Relaxed structures: Fm-3m CoSi2(111) on R-3m Bi2Te2S(0001)

4 cells of CoSi2(111) on 3 of Bi2Te2S(0001), with [1-10] along [10-10]; the film is strained by −1.7% and −1.7% in the plane and +1.5% along its normal. The learned potential PET-MAD placed the film on the substrate, for up to three pairs of terminations. DFT then relaxed up to 6 Å on each side of the interface, with the rest of the substrate held and the rest of the film rigid, and the same atoms of each slab alone.

The interface (18 Bi, 16 Co, 9 S, 32 Si and 18 Te atoms), relaxed in r2SCAN+rVV10:
93
Lattice="0 7.3771 0 -6.3888 -3.6886 0 0 0 53.76" pbc="T T F"
Te -6.383 -3.685 6.556
Te -4.253 0.003 6.556
Te -2.124 3.692 6.556
Bi -4.254 -2.454 8.329
Bi -6.384 1.235 8.329
Bi -2.124 1.235 8.329
S -6.384 -1.227 10.071
S -2.125 -1.227 10.071
S -4.254 2.462 10.071
Bi -4.259 0 11.795
Bi 0 0 11.795
Bi -2.13 3.689 11.795
Te -4.259 -2.459 13.572
Te -2.13 1.23 13.572
Te 0 4.918 13.572
Te -2.13 -1.23 16.751
Te -4.259 2.459 16.751
Te 0 2.459 16.751
Bi -4.259 0 18.529
Bi 0 0 18.529
Bi -2.13 3.689 18.529
S -4.259 -2.459 20.259
S -2.13 1.23 20.259
S 0 4.918 20.259
Bi -2.13 -1.23 21.989
Bi -4.259 2.459 21.989
Bi 0 2.459 21.989
Te -4.259 0 23.766
Te 0 0 23.766
Te -2.13 3.689 23.766
Te -4.259 -2.459 26.945
Te -2.13 1.23 26.945
Te 0 4.918 26.945
Bi -2.13 -1.23 28.722
Bi -4.259 2.459 28.722
Bi 0 2.459 28.722
S -4.377 0.094 30.477
S -2.15 3.535 30.478
S -6.244 3.742 30.481
Bi -2.197 1.178 32.192
Bi -4.184 4.884 32.197
Bi -0.011 4.999 32.197
Te -0.001 2.454 33.869
Te -4.257 2.457 33.958
Te -2.125 6.143 34.307
Si -6.36 -1.256 36.603
Si -3.214 0.664 36.6
Si -6.271 2.437 36.6
Si -3.207 4.198 36.6
Co -2.098 6.124 37.002
Co -5.299 0.592 37.285
Co -2.098 2.43 37.286
Co -5.29 4.285 37.287
Si -4.206 -1.25 38.025
Si -1.043 0.571 38.023
Si -1.048 4.296 38.023
Si -4.229 2.436 38.114
Si -2.098 6.125 39.479
Si -5.294 0.59 39.567
Si -2.095 2.436 39.569
Si -5.292 4.284 39.57
Co -4.205 -1.251 40.316
Co -1.043 0.57 40.316
Co -1.046 4.298 40.316
Co -4.228 2.435 40.373
Si -6.357 -1.253 41.129
Si -3.16 0.586 41.156
Si -6.364 2.432 41.156
Si -3.161 4.285 41.152
Si -4.231 -1.259 42.639
Si -1.037 0.585 42.639
Si -4.231 2.429 42.639
Si -1.037 4.274 42.639
Co -6.362 -1.26 43.446
Co -3.168 0.585 43.446
Co -6.362 2.429 43.446
Co -3.168 4.273 43.446
Si -5.296 0.585 44.252
Si -2.102 2.429 44.252
Si -5.296 4.273 44.252
Si -2.102 6.118 44.252
Si -6.362 -1.262 45.741
Si -3.167 0.582 45.741
Si -6.362 2.426 45.741
Si -3.167 4.27 45.741
Co -5.298 0.58 46.562
Co -2.103 2.425 46.562
Co -5.298 4.269 46.562
Co -2.103 6.113 46.562
Si -4.233 -1.261 47.206
Si -1.038 0.584 47.206
Si -4.233 2.428 47.206
Si -1.038 4.272 47.206

The strained slab of Fm-3m CoSi2(111) alone (16 Co and 32 Si atoms), relaxed in r2SCAN+rVV10:
48
Lattice="0 7.3771 0 -6.3888 -3.6886 0 0 0 24" pbc="T T F"
Si -6.354 -1.26 6.623
Si -3.16 0.585 6.623
Si -6.354 2.429 6.623
Si -3.16 4.273 6.622
Co -5.287 0.588 7.333
Co -2.093 2.433 7.333
Co -5.287 4.277 7.333
Co -2.093 6.121 7.333
Si -4.222 -1.256 8.146
Si -1.028 0.589 8.146
Si -4.222 2.433 8.146
Si -1.028 4.277 8.146
Si -5.288 0.587 9.632
Si -2.093 2.431 9.632
Si -5.288 4.276 9.632
Si -2.093 6.12 9.632
Co -4.224 -1.259 10.449
Co -1.029 0.586 10.449
Co -4.224 2.43 10.449
Co -1.029 4.274 10.449
Si -6.352 -1.257 11.242
Si -3.158 0.588 11.242
Si -6.352 2.432 11.242
Si -3.158 4.276 11.242
Si -4.223 -1.259 12.745
Si -1.029 0.585 12.745
Si -4.223 2.43 12.745
Si -1.029 4.274 12.745
Co -6.354 -1.259 13.552
Co -3.159 0.585 13.552
Co -6.354 2.429 13.552
Co -3.159 4.274 13.552
Si -5.288 0.585 14.359
Si -2.093 2.429 14.359
Si -5.288 4.274 14.359
Si -2.093 6.118 14.359
Si -6.353 -1.262 15.848
Si -3.159 0.582 15.848
Si -6.353 2.427 15.848
Si -3.159 4.271 15.848
Co -5.289 0.581 16.668
Co -2.095 2.425 16.668
Co -5.289 4.269 16.668
Co -2.095 6.114 16.668
Si -4.224 -1.26 17.313
Si -1.03 0.584 17.313
Si -4.224 2.428 17.313
Si -1.03 4.273 17.313
